Relaxed structures from a DFT study of atomic C adsorbed on Sc/Si-terminated ScSi(010) (axes c < a < b)

They can include metastable forms and reference structures, such as a clean host or a free molecule. Learned potentials proposed many of the starting structures, and made any amorphous part.

A slab (CSc32Si32), relaxed in rev-vdW-DF2 with the first 32 atoms held:
65
Lattice="10.8048 0 0 -0.896 10.7675 0 0 0 22.5" pbc="T T F"
Sc 0.619 0.673 6
Sc 6.022 0.673 6
Sc 3.096 3.365 6
Sc 8.499 3.365 6
Sc 0.171 6.057 6
Sc 5.574 6.057 6
Sc 2.648 8.749 6
Sc 8.051 8.749 6
Si 3.321 0.673 6.562
Si 8.723 0.673 6.562
Si 0.395 3.365 6.562
Si 5.798 3.365 6.562
Si 2.873 6.057 6.562
Si 8.275 6.057 6.562
Si -0.053 8.749 6.562
Si 5.35 8.749 6.562
Si 4.559 2.019 8.182
Si 9.961 2.019 8.182
Si 1.634 4.711 8.182
Si 7.036 4.711 8.182
Si 4.111 7.403 8.182
Si 9.514 7.403 8.182
Si 1.186 10.095 8.182
Si 6.588 10.095 8.182
Sc 1.858 2.019 8.744
Sc 7.26 2.019 8.744
Sc 4.335 4.711 8.744
Sc 9.738 4.711 8.744
Sc 1.41 7.403 8.744
Sc 6.812 7.403 8.744
Sc 3.887 10.095 8.744
Sc 9.289 10.095 8.744
Sc 10.015 1.97 10.938
Sc 4.592 2.056 10.938
Sc 1.634 4.711 10.931
Sc 7.036 4.712 10.934
Sc 9.479 7.366 10.938
Sc 4.057 7.453 10.938
Sc 6.588 10.096 10.931
Sc 1.185 10.094 11.069
Si 1.889 2.04 11.506
Si 7.307 2.025 11.474
Si 9.737 4.665 11.474
Si 4.336 4.759 11.474
Si 1.379 7.382 11.506
Si 6.766 7.4 11.473
Si 3.905 10.129 11.507
Si 9.272 10.062 11.507
Si 6.11 0.704 13.124
Si 8.538 3.33 13.137
Si 3.118 3.457 13.124
Si 0.15 5.965 13.124
Si 5.536 6.094 13.137
Si 7.962 8.72 13.124
Si 0.702 0.598 13.337
Si 2.568 8.825 13.336
Sc 5.829 3.401 13.549
Sc 8.244 6.024 13.549
C 1.185 10.094 13.541
Sc 8.791 0.646 13.579
Sc 0.43 3.3 13.577
Sc 2.84 6.124 13.578
Sc 5.283 8.78 13.577
Sc 3.495 0.863 13.67
Sc -0.229 8.557 13.674

A slab (CSc32Si32), relaxed in rev-vdW-DF2 with the first 32 atoms held:
65
Lattice="10.8048 0 0 -0.896 10.7675 0 0 0 22.5" pbc="T T F"
Sc 0.619 0.673 6
Sc 6.022 0.673 6
Sc 3.096 3.365 6
Sc 8.499 3.365 6
Sc 0.171 6.057 6
Sc 5.574 6.057 6
Sc 2.648 8.749 6
Sc 8.051 8.749 6
Si 3.321 0.673 6.562
Si 8.723 0.673 6.562
Si 0.395 3.365 6.562
Si 5.798 3.365 6.562
Si 2.873 6.057 6.562
Si 8.275 6.057 6.562
Si -0.053 8.749 6.562
Si 5.35 8.749 6.562
Si 4.559 2.019 8.182
Si 9.961 2.019 8.182
Si 1.634 4.711 8.182
Si 7.036 4.711 8.182
Si 4.111 7.403 8.182
Si 9.514 7.403 8.182
Si 1.186 10.095 8.182
Si 6.588 10.095 8.182
Sc 1.858 2.019 8.744
Sc 7.26 2.019 8.744
Sc 4.335 4.711 8.744
Sc 9.738 4.711 8.744
Sc 1.41 7.403 8.744
Sc 6.812 7.403 8.744
Sc 3.887 10.095 8.744
Sc 9.289 10.095 8.744
Sc 9.933 2.045 10.884
Sc 1.213 10.069 10.884
Sc 4.614 2.027 10.951
Sc 7.062 4.687 10.963
Sc 1.637 4.766 10.951
Sc 9.51 7.348 10.951
Sc 4.085 7.427 10.963
Sc 6.533 10.087 10.951
Si 1.928 2.096 11.394
Si 9.219 10.019 11.394
Si 4.346 4.724 11.495
Si 6.801 7.391 11.495
Si 7.281 1.99 11.574
Si 9.768 4.693 11.573
Si 1.379 7.421 11.573
Si 3.866 10.124 11.573
Si 0.62 0.673 12.629
Si 3.108 3.378 13.142
Si 8.038 8.736 13.142
Si 6.021 0.673 13.237
Si 8.532 3.334 13.209
Si 0.171 6.057 13.237
Si 5.573 6.057 13.175
Si 2.614 8.78 13.21
Sc 5.795 3.37 13.611
Sc 2.878 6.055 13.611
Sc 8.269 6.059 13.611
Sc 5.351 8.744 13.611
Sc 9.042 0.65 13.721
Sc 3.004 0.697 13.718
Sc 0.445 3.05 13.72
Sc -0.103 9.064 13.72
C 0.615 0.674 14.446

A slab (CSc32Si32), relaxed in rev-vdW-DF2 with the first 32 atoms held:
65
Lattice="10.8048 0 0 -0.896 10.7675 0 0 0 22.5" pbc="T T F"
Sc 0.619 0.673 6
Sc 6.022 0.673 6
Sc 3.096 3.365 6
Sc 8.499 3.365 6
Sc 0.171 6.057 6
Sc 5.574 6.057 6
Sc 2.648 8.749 6
Sc 8.051 8.749 6
Si 3.321 0.673 6.562
Si 8.723 0.673 6.562
Si 0.395 3.365 6.562
Si 5.798 3.365 6.562
Si 2.873 6.057 6.562
Si 8.275 6.057 6.562
Si -0.053 8.749 6.562
Si 5.35 8.749 6.562
Si 4.559 2.019 8.182
Si 9.961 2.019 8.182
Si 1.634 4.711 8.182
Si 7.036 4.711 8.182
Si 4.111 7.403 8.182
Si 9.514 7.403 8.182
Si 1.186 10.095 8.182
Si 6.588 10.095 8.182
Sc 1.858 2.019 8.744
Sc 7.26 2.019 8.744
Sc 4.335 4.711 8.744
Sc 9.738 4.711 8.744
Sc 1.41 7.403 8.744
Sc 6.812 7.403 8.744
Sc 3.887 10.095 8.744
Sc 9.289 10.095 8.744
Sc 1.619 4.719 10.925
Sc 4.102 7.417 10.925
Sc 9.523 7.388 10.925
Sc 1.201 10.086 10.925
Sc 4.585 2.017 10.972
Sc 9.936 2.02 10.972
Sc 7.04 4.686 10.972
Sc 6.585 10.12 10.972
Si 1.858 2.019 11.484
Si 7.26 2.019 11.482
Si 4.324 4.721 11.511
Si 9.728 4.701 11.491
Si 1.41 7.403 11.484
Si 6.812 7.403 11.484
Si 3.896 10.104 11.49
Si 9.3 10.084 11.512
Si 0.667 0.668 13.141
Si 3.049 3.37 13.142
Si 0.167 6.052 13.132
Si 5.565 6.104 13.141
Si 8.06 8.702 13.142
Si 2.653 8.754 13.132
Si 6.1 0.758 13.393
Si 8.42 3.279 13.394
Sc 3.373 0.674 13.576
Sc 0.342 3.364 13.576
Sc 8.278 6.003 13.577
Sc 2.853 6.075 13.57
Sc -0.033 8.73 13.57
Sc 5.347 8.801 13.576
Sc 8.775 0.624 13.697
Sc 5.744 3.414 13.696
C 7.26 2.018 14.333
